Tetragonal BeAg2PbTe4 from first principles

BeAg2PbTe4 was modelled from BeAg2SnTe4 (I-42m; itself a constructed crystal) by replacing Sn by Pb.

The geometry is from r2SCAN (our DFT code, 500 eV cutoff) under symmetry constraints. Values from the hybrid HSE06 (our DFT code), PBEsol (our DFT code) and the machine-learned potential PET-OMAD-S follow a separate relaxation.

Computing times, on virtual CPUs of a shared AMD EPYC server
Method | k-points | One run
r2SCAN (our DFT code) | 8×8×8 | 3.7 min on 1 CPU
r2SCAN (VASP) | 8×8×8 | not given
PBEsol (our DFT code) | 8×8×8 | 1.9 min on 1 CPU
r2SCAN+rVV10 (VASP) | 8×8×8 | not given
v2-sregTM (VASP) | 8×8×8 | not given
HSE06 (our DFT code) | 8×8×8 | 77 s on 16 CPUs
PET-OMAD-S | n/a | under 1 s on 1 CPU
One run is the wall time to compute the 8-atom cell from scratch, at fixed geometry with those k-points, plus any analysis of its bands, orbitals and charges, which differs between methods.

HSE06 tends to make a metal's bands too wide and its moments too large, so a GGA is often nearer to measurement. The density of states is a broadened average over interpolated bands, and can be 20% or more from the value at the Fermi level itself.

The crystal is tetragonal (I-42m). Its primitive cell in POSCAR format:
BeAg2PbTe4
1.0
-3.1005 6.4808 -3.1005
3.1005 6.4808 3.1005
3.1005 -6.4808 -3.1005
Be Ag Pb Te
1 2 1 4
Direct
0 0 0
0.25 0.75 0.5
0.75 0.25 0.5
0.5 0.5 0
0.9095 0.3353 0
0.6647 0.6647 0.5741
0.3353 0.9095 0
0.0905 0.0905 0.4259

Property | r2SCAN | HSE06 | PBEsol | PET-OMAD-S
Formation energy (eV/atom) | −0.179 | −0.203 | −0.076 | −0.070
Volume per atom (Å³) | 31.15 | 30.99 | 30.08 | 30.20
Bulk modulus (GPa) | n/a | n/a | 47 | 44
Density of states at E_F (states/eV per atom) | 0.45 | 0.20 | 0.47 | n/a
Highest phonon at Γ (cm⁻¹) | 458 | n/a | n/a | 470

It has no band gap in r2SCAN, and the states at the Fermi level are mainly Te p. It has none in HSE06 either.

At 0 K, r2SCAN finds no imaginary vibration at the zone centre, though PET-OMAD-S finds a vibration that is very soft or unstable.